Relaxed point defects in ZrNa2O3 (C2/m)

Each is one defect in a periodic cell, named by the atoms that it adds and removes. Nearby atoms may have rearranged, and its site needn't be the most stable one. Unless it was free, the lattice is the bulk crystal's, which may come from another functional.

O in place of one Na atom (Na23O37Zr12, charge -3), loosely relaxed in r2SCAN:
72
Lattice="0 -9.7203 0 -8.4401 -4.8602 0.0221 3.8097 0 -10.8994" pbc="T T T"
Zr 1.169 -3.194 -10.397
O 2.161 -1.368 -10.065
O 1.917 -5.137 -9.935
O 2.07 -7.984 -9.798
O -3.48 -7.865 -9.807
O -0.716 -6.696 -9.785
O -3.595 -11.495 -9.738
O -1.09 -9.709 -9.721
O -3.796 -4.829 -9.732
O -0.93 -3.1 -9.745
O 1.446 -3.132 -8.569
Na -2.914 -9.599 -8.281
Na 0.124 -8.211 -8.259
Na 2.818 -0.214 -8.257
Na -5.533 -11.175 -8.235
Na -2.767 -6.395 -8.205
Na -2.75 -3.319 -8.176
Na 0.184 -4.872 -8.087
Na -0.074 -11.357 -8.029
O -4.759 -12.788 -6.558
O 1.151 -9.753 -6.597
O -1.956 -7.928 -6.603
O 0.86 -6.669 -6.599
O -1.947 -11.57 -6.496
O -4.402 -9.775 -6.54
O -4.734 -6.584 -6.481
O -1.641 -4.864 -6.536
O 0.78 -3.115 -6.231
Zr -3.75 -8.099 -5.479
Na 1.923 -4.869 -5.51
Zr -6.526 -12.97 -5.438
Zr -3.72 -11.356 -5.385
Na -0.918 -9.735 -5.408
Zr -6.538 -6.522 -5.412
Zr -0.922 -6.5 -5.429
Na -3.719 -4.858 -5.381
Zr -0.938 -3.237 -5.261
O -5.518 -11.52 -4.272
O -5.486 -7.956 -4.269
O 0.136 -7.945 -4.312
O -2.675 -6.699 -4.294
O -5.797 -4.848 -4.261
O -2.98 -9.727 -4.249
O -0.212 -4.913 -4.185
O -2.743 -3.071 -4.154
O 0.09 -1.739 -4.161
Na -1.827 -8.231 -2.756
Na -4.664 -9.729 -2.705
Na -7.456 -8.199 -2.665
Na -4.653 -6.397 -2.724
Na 0.938 -6.413 -2.711
Na -7.419 -4.852 -2.712
Na -4.604 -3.327 -2.592
Na -1.909 -11.293 -2.544
Na -1.812 -4.781 -2.545
O -0.614 -9.664 -1.281
O -3.847 -8.003 -1.266
O -0.992 -6.713 -1.262
O -6.633 -12.763 -1.177
O -6.366 -9.712 -1.192
O -6.546 -6.632 -1.239
O -3.587 -4.938 -1.188
O -3.842 -11.46 -1.104
O -0.93 -3.108 -1.078
Na -2.828 -9.648 -0.127
Zr -8.372 -6.46 -0.059
Zr -2.789 -6.487 -0.124
Zr -8.421 -12.95 0.019
Zr -5.552 -11.376 -0.016
Na -8.373 -9.721 0.015
Zr -5.585 -8.094 -0.05
Na -5.563 -4.854 -0.019

O in place of one Na atom (Na23O37Zr12, charge +2, atomic moments summing to 0.9 μB), loosely relaxed in r2SCAN:
72
Lattice="0 -9.7203 0 -8.4401 -4.8602 0.0221 3.8097 0 -10.8994" pbc="T T T"
Zr -1.785 -11.366 -10.88
Zr 1.042 -6.56 -10.886
Na -1.768 -4.871 -10.873
Na -4.619 -9.701 -10.796
O -3.458 -7.901 -9.804
O -0.736 -6.69 -9.775
O 1.705 -4.924 -9.783
O -3.55 -11.529 -9.728
O -1.028 -9.735 -9.729
O 2.057 -7.953 -9.745
O -3.859 -4.873 -9.708
O -0.72 -3.069 -9.707
O 2.257 -1.871 -9.142
Na -2.618 -6.398 -8.26
Na -2.859 -9.657 -8.213
Na 2.855 -9.457 -8.175
Na 0.031 -8.192 -8.166
Na 2.855 -6.272 -8.176
Na -2.758 -3.332 -8.161
O 2.853 -2.627 -8.174
Na -0.108 -11.258 -8.068
Na 0.133 -4.796 -8.116
O -4.987 -6.73 -7.188
O -4.789 -12.81 -6.577
O -1.986 -11.548 -6.557
O 1.13 -9.736 -6.621
O -2.01 -7.928 -6.619
O 0.829 -6.665 -6.607
O -1.695 -4.879 -6.598
O -4.433 -9.788 -6.546
O 0.731 -3.043 -6.521
Na -0.959 -9.733 -5.454
Na 1.893 -4.841 -5.531
Zr -3.758 -11.418 -5.443
Zr -3.673 -8.256 -5.398
Zr 1.855 -8.079 -5.44
Zr -0.931 -6.512 -5.449
Na -3.759 -4.863 -5.39
Zr -1 -3.296 -5.412
Zr 1.678 -1.611 -5.375
O -5.48 -7.836 -4.47
O -5.532 -11.531 -4.276
O 0.087 -7.954 -4.296
O -2.737 -6.67 -4.333
O -5.824 -4.878 -4.305
O -0.207 -4.893 -4.27
O -2.978 -9.724 -4.238
O -2.727 -3.092 -4.225
O 0.071 -1.78 -4.21
Na -4.67 -6.417 -2.771
Na -1.864 -11.279 -2.657
Na -4.646 -9.821 -2.688
Na 0.952 -9.659 -2.724
Na -1.849 -8.189 -2.713
Na 0.952 -6.41 -2.726
Na -1.889 -4.963 -2.74
Na 0.952 -3.395 -2.725
Na -4.687 -3.326 -2.715
O -6.331 -9.756 -1.16
O -3.813 -7.95 -1.199
O -0.999 -6.667 -1.158
O -6.604 -6.637 -1.222
O -3.557 -4.866 -1.19
O -6.628 -12.808 -1.126
O -3.793 -11.529 -1.098
O -0.712 -9.743 -1.124
O -1.055 -2.978 -0.956
Zr -8.211 -6.473 -0.053
Zr -8.404 -12.938 0.012
Na -2.777 -9.723 -0.039
Zr -5.543 -8.159 -0.016
Zr -2.865 -3.392 -0.03

O in place of one Na atom (Na23O37Zr12, charge -2, atomic moments summing to 0.9 μB), loosely relaxed in r2SCAN:
72
Lattice="0 -9.7203 0 -8.4401 -4.8602 0.0221 3.8097 0 -10.8994" pbc="T T T"
Zr -1.768 -11.379 -10.874
Zr 3.802 -8.149 -10.89
Na -1.801 -4.897 -10.854
Na -4.638 -9.72 -10.716
Zr -4.683 -6.59 -10.663
Zr 1.094 -3.241 -10.684
O 1.762 -1.301 -9.923
O -1.079 -9.74 -9.752
O 2.044 -7.945 -9.774
O -0.747 -6.713 -9.795
O -3.577 -11.544 -9.706
O -3.361 -7.935 -9.722
O 1.628 -5.077 -9.745
O -0.762 -3.095 -9.659
O -3.88 -4.893 -9.643
O 2.671 -2.936 -9.293
Na 0.112 -11.239 -8.191
Na -2.835 -9.651 -8.212
Na 0.096 -8.195 -8.245
Na 2.86 -6.328 -8.192
Na 2.822 -0.036 -8.18
Na -2.75 -6.423 -8.149
Na 0.134 -4.816 -8.103
Na -2.758 -3.32 -8.14
O 1.164 -9.729 -6.594
O -1.944 -7.936 -6.577
O 0.866 -6.667 -6.582
O -1.633 -4.869 -6.575
O -4.769 -12.789 -6.543
O -1.955 -11.536 -6.537
O -4.412 -9.768 -6.528
O -4.719 -6.578 -6.481
O 0.804 -3.048 -6.527
Zr -3.746 -8.099 -5.469
Na 1.911 -4.855 -5.504
Zr -6.536 -12.965 -5.397
Zr -3.713 -11.353 -5.384
Na -0.907 -9.735 -5.427
Zr -6.524 -6.518 -5.443
Zr -0.909 -6.497 -5.423
Na -3.713 -4.854 -5.388
Zr -0.912 -3.229 -5.382
O -5.511 -7.963 -4.288
O 0.124 -7.937 -4.279
O -2.669 -6.674 -4.278
O -5.505 -11.526 -4.247
O -2.973 -9.726 -4.231
O -5.817 -4.868 -4.238
O -0.172 -4.877 -4.246
O -2.685 -3.083 -4.22
O 0.132 -1.799 -4.246
Na -4.665 -6.391 -2.751
Na -4.72 -9.729 -2.747
Na -1.821 -8.204 -2.742
Na 0.89 -3.334 -2.654
Na -7.497 -11.294 -2.648
Na -1.871 -11.279 -2.608
Na -7.461 -4.965 -2.619
Na -1.834 -4.821 -2.647
Na -4.659 -3.346 -2.626
O -3.863 -7.931 -1.286
O -6.376 -9.776 -1.169
O -0.99 -6.677 -1.177
O -3.534 -4.853 -1.15
O -6.645 -12.833 -1.106
O -3.871 -11.556 -1.126
O -0.7 -9.731 -1.148
O -6.706 -6.675 -1.124
O -1.04 -3.078 -1.109
Na -2.882 -9.619 -0.255
Zr -5.616 -8.102 -0.062
Zr -2.814 -6.512 -0.072

O in place of one Zr atom (Na24O37Zr11, charge -2), loosely relaxed in r2SCAN:
72
Lattice="0 -9.7203 0 -8.4401 -4.8602 0.0221 3.8097 0 -10.8994" pbc="T T T"
Zr -1.817 -8.12 -10.83
O -4.687 -12.659 -9.881
O -0.834 -3.052 -9.75
O -1.071 -9.75 -9.705
O -3.564 -8.083 -9.741
O 2.257 -7.689 -9.658
O -0.706 -6.731 -9.718
O 1.694 -4.804 -9.747
O 2.015 -1.749 -9.742
O -3.86 -11.404 -9.638
O -3.715 -5.221 -9.548
Na -0.04 -4.891 -8.287
Na -2.888 -3.409 -8.304
Na -5.497 -14.515 -8.243
Na 0.049 -11.264 -8.248
Na -2.772 -9.738 -8.177
Na -5.513 -8.131 -8.248
Na -2.711 -6.543 -8.164
Na -0.009 -8.216 -8.127
Na 2.772 -6.222 -8.091
O -4.773 -12.792 -6.606
O -1.953 -11.537 -6.642
O -4.458 -9.721 -6.6
O 1.189 -9.728 -6.635
O -1.925 -7.978 -6.557
O -4.752 -6.692 -6.573
O 0.864 -6.67 -6.593
O -1.635 -4.905 -6.622
O 0.875 -3.085 -6.635
Zr -3.714 -11.366 -5.47
Na -3.722 -4.882 -5.489
Zr -0.904 -3.253 -5.514
Zr 1.909 -1.644 -5.47
Zr -6.529 -12.96 -5.421
Na -6.537 -9.733 -5.391
Na -0.896 -9.749 -5.405
Zr -3.718 -8.107 -5.41
Zr -0.9 -6.504 -5.417
O 0.135 -1.842 -4.354
O -5.465 -11.53 -4.325
O -2.985 -9.751 -4.293
O -5.499 -7.942 -4.279
O 0.144 -7.94 -4.292
O -2.685 -6.659 -4.311
O -5.798 -4.877 -4.289
O -0.178 -4.858 -4.313
O -2.68 -3.087 -4.339
Na -1.916 -4.772 -2.769
Na -1.842 -11.311 -2.734
Na -4.647 -9.715 -2.684
Na -4.743 -6.413 -2.666
Na -4.643 -3.308 -2.722
Na 0.903 -3.322 -2.673
Na -1.754 -8.226 -2.574
Na -7.434 -14.429 -2.547
Na 0.766 -6.473 -2.543
O -1.226 -6.382 -1.379
O -6.398 -12.761 -1.313
O -0.804 -9.957 -1.314
O -3.828 -11.453 -1.156
O -6.36 -9.736 -1.175
O -3.811 -7.945 -1.156
O -3.629 -4.803 -1.171
O -1.082 -3.128 -1.156
O -6.618 -6.68 -1.146
Zr -2.739 -6.408 -0.185
Zr -5.639 -11.441 -0.14
Na -2.712 -9.671 -0.054
Na -0.036 -4.872 -0.088
Zr -8.404 -6.336 -0.006
Na -5.692 -4.834 0.016
Zr -2.773 -3.179 -0.004

O in place of one Zr atom (Na24O37Zr11, charge -4), loosely relaxed in r2SCAN:
72
Lattice="0 -9.7203 0 -8.4401 -4.8602 0.0221 3.8097 0 -10.8994" pbc="T T T"
Zr 1.086 -6.551 -10.883
Na 3.777 -4.939 -10.863
Zr 3.77 -1.458 -10.871
Zr -1.992 -11.378 -10.807
Zr -1.858 -8.075 -10.83
O -1.035 -9.674 -9.726
O -3.61 -8.007 -9.726
O -0.912 -6.613 -9.717
O 1.705 -4.848 -9.694
O -0.833 -3.078 -9.72
O 1.982 -1.782 -9.707
O 1.723 -7.877 -9.57
O -3.852 -5.136 -9.499
O -3.401 -11.179 -9.423
Na -5.417 -11.322 -8.39
Na 2.751 -9.544 -8.374
Na -2.897 -3.367 -8.386
Na 0.048 -11.253 -8.259
Na -5.534 -8.189 -8.254
Na -0.034 -4.892 -8.27
Na -0.003 -8.128 -8.198
Na -2.775 -6.485 -8.168
Na -2.706 -9.597 -8.139
O -4.777 -12.797 -6.601
O -1.913 -11.512 -6.571
O -4.455 -9.708 -6.573
O 1.152 -9.733 -6.584
O -1.636 -4.899 -6.582
O 0.865 -3.087 -6.599
O -1.949 -7.951 -6.52
O -4.77 -6.713 -6.536
O 0.832 -6.671 -6.529
Zr -3.716 -11.35 -5.509
Na -3.733 -4.885 -5.52
Zr -0.909 -3.253 -5.471
Zr 1.901 -1.638 -5.452
Zr -6.539 -12.954 -5.406
Na -0.906 -9.738 -5.368
Zr -3.738 -8.109 -5.358
Zr -0.912 -6.506 -5.383
Na 1.9 -4.882 -5.437
O -5.451 -11.527 -4.347
O -3.003 -9.759 -4.268
O -5.516 -7.944 -4.252
O 0.133 -7.943 -4.255
O -2.706 -6.65 -4.276
O -5.786 -4.879 -4.29
O -0.191 -4.864 -4.267
O -2.696 -3.101 -4.337
O 0.133 -1.842 -4.314
Na -4.455 -3.295 -2.784
Na -1.898 -11.341 -2.685
Na -1.918 -4.834 -2.67
Na -4.66 -9.789 -2.579
Na -4.744 -6.373 -2.589
Na 0.857 -3.34 -2.601
Na -7.466 -14.488 -2.529
Na -1.813 -8.244 -2.473
Na 0.697 -6.489 -2.433
O -6.168 -12.785 -1.637
O -0.864 -9.988 -1.322
O -1.282 -6.421 -1.299
O -6.421 -9.739 -1.151
O -3.902 -7.935 -1.157
O -6.69 -6.636 -1.15
O -3.655 -4.799 -1.152
O -3.773 -11.463 -1.137
O -1.078 -3.162 -1.136
O -7.235 -12.732 -0.587
Na -2.781 -9.674 0.007
Na -5.743 -4.805 0.015
Zr -2.843 -3.22 -0.045

O in place of one Zr atom (Na24O37Zr11, charge -6), loosely relaxed in r2SCAN:
72
Lattice="0 -9.7203 0 -8.4401 -4.8602 0.0221 3.8097 0 -10.8994" pbc="T T T"
Zr -1.955 -11.405 -10.859
Na 1.043 -9.729 -10.86
Na -1.786 -4.845 -10.875
Zr -1.674 -8.037 -10.788
Zr -4.57 -6.318 -10.816
Na -4.5 -9.525 -10.737
O -0.963 -9.641 -9.68
O 1.788 -4.807 -9.714
O -0.701 -3.115 -9.691
O 2.062 -1.767 -9.694
O 1.62 -7.996 -9.578
O -3.546 -7.941 -9.634
O -0.936 -6.586 -9.623
O -3.796 -5.056 -9.492
O -3.065 -11.352 -9.276
Na -5.16 -11.611 -8.738
Na 2.731 -9.597 -8.384
Na 0.06 -11.227 -8.279
Na -5.536 -8.221 -8.255
Na 0.098 -5.046 -8.274
Na -2.621 -3.494 -8.325
Na -2.644 -9.591 -8.15
Na -0.008 -8.091 -8.16
Na -2.709 -6.459 -8.149
O -4.808 -12.792 -6.628
O -4.466 -9.737 -6.643
O 1.139 -9.731 -6.575
O -4.853 -6.723 -6.609
O -1.612 -4.889 -6.574
O 0.861 -3.077 -6.594
O -1.9 -11.496 -6.547
O -1.921 -7.997 -6.503
O 0.757 -6.654 -6.451
Na -3.785 -4.833 -5.618
Zr -3.733 -11.366 -5.538
Zr -3.767 -8.114 -5.479
Zr 1.862 -8.076 -5.452
Na 1.878 -4.891 -5.45
Zr -0.902 -3.254 -5.499
Na -0.908 -9.752 -5.383
Zr -6.546 -6.488 -5.392
Zr -0.972 -6.516 -5.196
O -2.912 -6.532 -4.573
O -5.461 -11.528 -4.364
O -3.046 -9.753 -4.307
O -5.52 -7.965 -4.291
O -5.793 -4.858 -4.298
O -0.188 -4.822 -4.269
O -2.715 -3.081 -4.348
O 0.13 -1.84 -4.298
O 0.119 -8.01 -4.248
Na -1.895 -4.557 -2.71
Na -4.654 -3.263 -2.663
Na -1.856 -1.674 -2.657
Na -4.73 -9.817 -2.601
Na -1.984 -8.649 -2.579
Na -4.245 -6.421 -2.633
Na -7.483 -8.206 -2.541
Na -7.328 -4.797 -2.459
O -1.848 -6.606 -2.218
Na 0.373 -6.784 -2.123
O -6.342 -12.803 -1.254
O -0.769 -9.999 -1.32
O -3.871 -8.085 -1.153
O -3.57 -4.742 -1.163
O -3.746 -11.465 -1.15
O -6.391 -9.717 -1.09
O -6.621 -6.632 -1.111
O -0.993 -3.138 -1.136
Zr -2.303 -6.599 -0.189
O -0.419 -6.654 -0.118
Zr -2.799 -3.258 0.001

O in place of one Zr atom (Na24O37Zr11, charge -1, atomic moments summing to 0.9 μB), loosely relaxed in r2SCAN:
72
Lattice="0 -9.7203 0 -8.4401 -4.8602 0.0221 3.8097 0 -10.8994" pbc="T T T"
Zr 1.05 -3.197 -10.871
Zr -1.804 -8.111 -10.825
O -4.7 -12.687 -10.205
O -0.803 -3.051 -9.757
O -3.896 -11.599 -9.677
O -1.094 -9.751 -9.699
O -3.566 -8.003 -9.721
O 2.387 -7.793 -9.71
O -0.692 -6.731 -9.71
O 1.724 -4.837 -9.743
O 2.032 -1.759 -9.735
O -3.76 -5.104 -9.545
Na -0.005 -4.909 -8.255
Na 0.029 -11.264 -8.22
Na -5.523 -8.15 -8.207
Na -5.523 -4.895 -8.156
Na -2.81 -3.402 -8.234
Na -2.745 -9.677 -8.129
Na -0.074 -8.231 -8.079
Na -2.73 -6.485 -8.142
Na 2.743 -6.268 -8.073
O -4.779 -12.794 -6.611
O -1.959 -11.53 -6.647
O -4.464 -9.72 -6.615
O 1.169 -9.73 -6.624
O -1.941 -7.963 -6.566
O -4.762 -6.675 -6.577
O 0.854 -6.672 -6.606
O -1.645 -4.894 -6.63
O 0.867 -3.079 -6.632
Zr -3.723 -11.358 -5.471
Na -3.73 -4.877 -5.468
Zr -0.906 -3.247 -5.503
Zr 1.894 -1.644 -5.457
Na -0.905 -9.74 -5.393
Zr -3.73 -8.102 -5.411
Zr 1.902 -8.095 -5.441
Zr -0.906 -6.493 -5.417
Na 1.893 -4.867 -5.417
O -5.474 -11.521 -4.325
O -2.993 -9.743 -4.294
O -5.508 -7.94 -4.274
O 0.135 -7.928 -4.291
O -2.692 -6.66 -4.307
O -5.809 -4.872 -4.284
O -0.185 -4.852 -4.311
O -2.685 -3.079 -4.336
O 0.124 -1.834 -4.338
Na -1.905 -4.77 -2.772
Na -1.845 -11.306 -2.743
Na -4.664 -9.699 -2.71
Na -4.752 -6.408 -2.685
Na -4.631 -3.311 -2.746
Na 0.927 -3.321 -2.69
Na -7.436 -14.411 -2.557
Na -1.763 -8.21 -2.609
Na 0.776 -6.468 -2.557
O -1.217 -6.383 -1.363
O -6.385 -12.756 -1.308
O -0.8 -9.942 -1.294
O -3.794 -11.462 -1.156
O -3.618 -4.812 -1.165
O -6.361 -9.729 -1.15
O -3.816 -7.941 -1.146
O -6.627 -6.663 -1.125
O -1.055 -3.115 -1.133
Zr -5.584 -11.434 -0.167
Zr -2.75 -6.394 -0.196
Na -0.012 -4.879 -0.07
Zr 0.009 -1.516 -0.074
Na -2.714 -9.675 -0.049
Na -5.684 -4.818 0.006

O in place of one Zr atom (Na24O37Zr11, charge -3, atomic moments summing to 0.9 μB), loosely relaxed in r2SCAN:
72
Lattice="0 -9.7203 0 -8.4401 -4.8602 0.0221 3.8097 0 -10.8994" pbc="T T T"
Zr 1.116 -6.569 -10.89
Na 3.782 -4.909 -10.894
Zr -1.872 -11.317 -10.779
Zr -1.853 -8.046 -10.847
Na -1.847 -4.874 -10.815
O -1.038 -9.707 -9.712
O -3.593 -7.996 -9.728
O -0.89 -6.645 -9.707
O 1.718 -4.848 -9.703
O -0.802 -3.056 -9.701
O 2.002 -1.773 -9.724
O 1.758 -7.886 -9.581
O -3.437 -11.186 -9.504
O -3.817 -5.099 -9.539
Na 2.78 -9.554 -8.361
Na -5.451 -11.308 -8.337
Na -2.868 -3.346 -8.341
Na 0.097 -11.248 -8.224
Na -5.526 -8.174 -8.244
Na 0.015 -8.145 -8.188
Na -2.773 -6.473 -8.157
Na 0.002 -4.903 -8.234
Na -2.721 -9.611 -8.125
O -4.784 -12.791 -6.601
O -1.943 -11.518 -6.583
O -4.462 -9.715 -6.581
O 1.156 -9.73 -6.595
O -1.646 -4.888 -6.592
O 0.86 -3.082 -6.601
O -1.954 -7.954 -6.535
O -4.774 -6.703 -6.539
O 0.83 -6.661 -6.541
Zr -3.736 -11.355 -5.483
Na -3.741 -4.876 -5.495
Zr -0.915 -3.247 -5.472
Zr 1.895 -1.638 -5.453
Na -0.914 -9.74 -5.389
Zr -3.737 -8.109 -5.368
Zr 1.895 -8.092 -5.441
Zr -0.929 -6.501 -5.4
Na 1.892 -4.877 -5.442
O -5.479 -11.532 -4.31
O -3.007 -9.758 -4.268
O -5.517 -7.94 -4.257
O 0.124 -7.937 -4.274
O -2.713 -6.653 -4.278
O -5.806 -4.873 -4.274
O -0.199 -4.861 -4.27
O -2.704 -3.096 -4.327
O 0.122 -1.83 -4.314
Na -4.555 -3.304 -2.753
Na -1.921 -11.344 -2.696
Na 0.911 -9.707 -2.667
Na -1.945 -4.829 -2.692
Na -4.652 -9.759 -2.61
Na -4.72 -6.385 -2.612
Na 0.868 -3.33 -2.634
Na -1.803 -8.222 -2.535
Na 0.684 -6.386 -2.542
O -6.41 -12.765 -1.549
O -0.855 -9.971 -1.334
O -1.235 -6.426 -1.301
O -3.885 -7.944 -1.153
O -6.675 -6.638 -1.159
O -3.666 -4.787 -1.152
O -3.833 -11.486 -1.128
O -6.395 -9.758 -1.148
O -1.077 -3.142 -1.144
O -7.171 -12.911 -0.354
Na -2.759 -9.673 -0.004
Zr -2.816 -3.246 -0.031
Zr -0.041 -1.455 -0.004

O in place of one Zr atom (Na24O37Zr11, charge -5, atomic moments summing to 0.9 μB), loosely relaxed in r2SCAN:
72
Lattice="0 -9.7203 0 -8.4401 -4.8602 0.0221 3.8097 0 -10.8994" pbc="T T T"
Zr -1.923 -11.425 -10.86
Na 1.061 -9.726 -10.859
Na -1.824 -4.836 -10.867
Na -4.529 -9.627 -10.752
Zr -1.741 -8.078 -10.803
Zr -4.592 -6.327 -10.839
O -0.977 -9.664 -9.691
O -3.543 -7.98 -9.667
O -0.852 -6.603 -9.71
O 1.769 -4.854 -9.704
O -0.723 -3.097 -9.679
O 2.06 -1.79 -9.697
O 1.633 -7.982 -9.524
O -3.783 -5.087 -9.521
O -3.225 -11.313 -9.414
Na -5.274 -11.49 -8.63
Na 2.772 -9.594 -8.38
Na 0.098 -11.231 -8.27
Na 0.059 -4.993 -8.273
Na -2.72 -3.429 -8.344
Na -2.667 -9.645 -8.156
Na -5.526 -8.216 -8.244
Na -0.027 -8.123 -8.158
Na -2.71 -6.468 -8.181
O -4.779 -12.803 -6.613
O -1.904 -11.504 -6.573
O -4.447 -9.728 -6.614
O 1.162 -9.737 -6.566
O -4.799 -6.71 -6.577
O -1.615 -4.893 -6.598
O 0.881 -3.077 -6.594
O -1.925 -7.97 -6.526
O 0.811 -6.659 -6.498
Na -3.747 -4.863 -5.552
Zr -3.722 -11.365 -5.517
Zr -0.891 -3.252 -5.502
Na -0.895 -9.747 -5.386
Zr -3.747 -8.109 -5.437
Zr 1.891 -8.082 -5.448
Zr -6.521 -6.495 -5.395
Na 1.9 -4.887 -5.447
Zr -0.927 -6.499 -5.309
O -5.45 -11.528 -4.35
O -2.802 -6.594 -4.435
O -3.009 -9.751 -4.293
O -5.502 -7.959 -4.265
O 0.13 -7.969 -4.266
O -5.781 -4.864 -4.282
O -0.184 -4.833 -4.284
O -2.692 -3.08 -4.349
O 0.142 -1.846 -4.316
Na -1.926 -4.58 -2.727
Na -4.647 -3.272 -2.662
Na -1.863 -1.662 -2.662
Na -4.687 -9.815 -2.604
Na -1.901 -8.545 -2.578
Na -7.498 -8.208 -2.562
Na -4.445 -6.411 -2.614
Na -7.349 -4.752 -2.449
Na 0.528 -6.647 -2.233
O -1.724 -6.532 -1.993
O -6.329 -12.779 -1.27
O -0.785 -10.015 -1.327
O -3.734 -11.478 -1.14
O -6.38 -9.73 -1.12
O -3.864 -8.044 -1.141
O -6.625 -6.648 -1.127
O -3.609 -4.774 -1.134
O -1.01 -3.167 -1.123
O -0.532 -6.765 -0.27
Zr -2.522 -6.628 -0.073
Zr -2.801 -3.261 -0.005

O in place of one Zr atom (Na24O37Zr11, charge +1, atomic moments summing to 0.8 μB), loosely relaxed in r2SCAN:
72
Lattice="0 -9.7203 0 -8.4401 -4.8602 0.0221 3.8097 0 -10.8994" pbc="T T T"
Na 1.065 -9.711 -10.879
Zr -1.821 -8.198 -10.875
Zr 0.842 -6.392 -10.881
Zr 1.056 -3.175 -10.853
Zr -4.517 -6.464 -10.776
O 3.513 -7.564 -10.681
O -3.992 -11.624 -9.904
O 2.342 -7.819 -9.832
O -0.798 -3.076 -9.794
O -1.108 -9.756 -9.707
O -3.55 -8.031 -9.706
O -0.712 -6.698 -9.678
O 1.722 -4.852 -9.724
O 2.047 -1.804 -9.711
O -3.81 -5.067 -9.61
Na -0.014 -11.274 -8.183
Na 0.021 -4.83 -8.152
Na -2.866 -3.383 -8.23
Na -2.713 -9.64 -8.074
Na -5.573 -8.171 -8.113
Na -2.757 -6.444 -8.106
Na 2.767 -6.311 -8.082
Na -5.515 -4.891 -8.138
Na -0.121 -8.24 -8.018
O -1.968 -11.526 -6.655
O -4.783 -12.775 -6.623
O -4.457 -9.706 -6.608
O 1.167 -9.722 -6.637
O -1.952 -7.934 -6.551
O -4.757 -6.665 -6.565
O 0.849 -6.661 -6.618
O -1.65 -4.876 -6.605
O 0.857 -3.074 -6.626
Zr -3.734 -11.345 -5.469
Zr 1.901 -8.094 -5.463
Na -3.732 -4.869 -5.465
Zr -0.914 -3.23 -5.495
Zr 1.894 -1.632 -5.453
Na -0.905 -9.73 -5.4
Zr -3.731 -8.09 -5.399
Zr -0.902 -6.479 -5.412
Na 1.894 -4.85 -5.447
O -5.493 -11.507 -4.318
O -2.984 -9.734 -4.278
O -5.507 -7.932 -4.265
O 0.137 -7.92 -4.278
O -5.803 -4.862 -4.293
O -0.182 -4.85 -4.272
O -2.696 -3.069 -4.331
O 0.118 -1.81 -4.324
O -2.669 -6.659 -4.239
Na -1.864 -11.31 -2.789
Na -4.675 -9.702 -2.757
Na -1.93 -4.705 -2.829
Na -4.616 -3.332 -2.801
Na -7.407 -11.287 -2.742
Na -1.797 -8.223 -2.688
Na -4.71 -6.42 -2.71
Na 0.941 -3.296 -2.733
Na -7.414 -14.456 -2.623
O -6.387 -12.78 -1.349
O -0.801 -9.918 -1.265
O -3.78 -11.489 -1.168
O -6.362 -9.737 -1.175
O -3.508 -4.898 -1.186
O -1.044 -3.061 -1.152
O -3.783 -7.935 -1.093
O -6.621 -6.694 -1.091
O -0.85 -6.754 -0.897
Zr -5.579 -11.476 -0.194
Na -5.738 -4.812 -0.007
Na -0.008 -4.793 -0.027

Na in place of one O atom (Na25O35Zr12, charge +1), loosely relaxed in r2SCAN:
72
Lattice="0 -9.7203 0 -8.4401 -4.8602 0.0221 3.8097 0 -10.8994" pbc="T T T"
Na -1.817 -4.855 -10.871
O 2.041 -1.808 -9.758
O -1.073 -9.743 -9.72
O -3.6 -7.957 -9.748
O 2.044 -7.952 -9.749
O -0.757 -6.674 -9.731
O -3.903 -4.882 -9.727
O 1.795 -4.877 -9.725
O -0.742 -3.068 -9.746
Na -4.382 -9.914 -9.032
Na 0.095 -11.291 -8.186
Na 0.077 -8.187 -8.166
Na -2.779 -6.413 -8.158
Na 0.018 -4.858 -8.181
Na -2.767 -3.329 -8.163
Na -5.557 -4.861 -8.137
Na 2.683 -3.19 -8.078
Na 2.549 -6.605 -8.02
Na -2.299 -9.705 -7.839
O -4.418 -9.734 -6.684
O -4.783 -12.812 -6.555
O -1.918 -11.523 -6.564
O 1.165 -9.732 -6.596
O -1.925 -7.922 -6.568
O -4.765 -6.65 -6.582
O 0.855 -6.68 -6.571
O -1.63 -4.873 -6.593
O 0.87 -3.075 -6.591
Na -3.724 -4.875 -5.451
Zr -6.548 -12.981 -5.372
Zr -3.721 -11.375 -5.444
Na -6.53 -9.735 -5.42
Zr -3.729 -8.092 -5.442
Zr -6.534 -6.493 -5.409
Zr -0.899 -6.491 -5.421
Zr -0.905 -3.246 -5.432
Na -0.887 -9.731 -5.334
O -5.488 -11.521 -4.275
O -3.002 -9.729 -4.301
O -5.492 -7.947 -4.284
O 0.129 -7.94 -4.258
O -2.692 -6.666 -4.293
O -0.166 -4.866 -4.254
O -2.693 -3.084 -4.295
O 0.144 -1.81 -4.283
O -5.796 -4.876 -4.238
Na -7.417 -8.161 -2.756
Na -1.944 -4.871 -2.803
Na -7.424 -11.295 -2.742
Na -1.872 -11.273 -2.725
Na -4.654 -9.725 -2.738
Na -1.874 -8.207 -2.739
Na -4.667 -6.418 -2.709
Na -7.475 -4.907 -2.691
Na -4.634 -3.345 -2.728
O -3.827 -11.547 -1.177
O -0.727 -9.755 -1.188
O -6.304 -9.734 -1.176
O -1.06 -6.716 -1.186
O -1.055 -3.046 -1.184
O -6.676 -12.771 -1.1
O -3.85 -7.94 -1.136
O -6.649 -6.672 -1.131
O -3.53 -4.887 -1.147
Na -0.015 -4.86 -0.558
Zr -5.577 -11.355 -0.016
Na -2.802 -9.742 -0.009
Zr -5.617 -8.096 0.015
Zr -0.021 -8.126 -0.035
Zr -8.429 -6.502 0.012
Zr -2.808 -6.511 -0.006
Zr -2.801 -3.248 -0.004
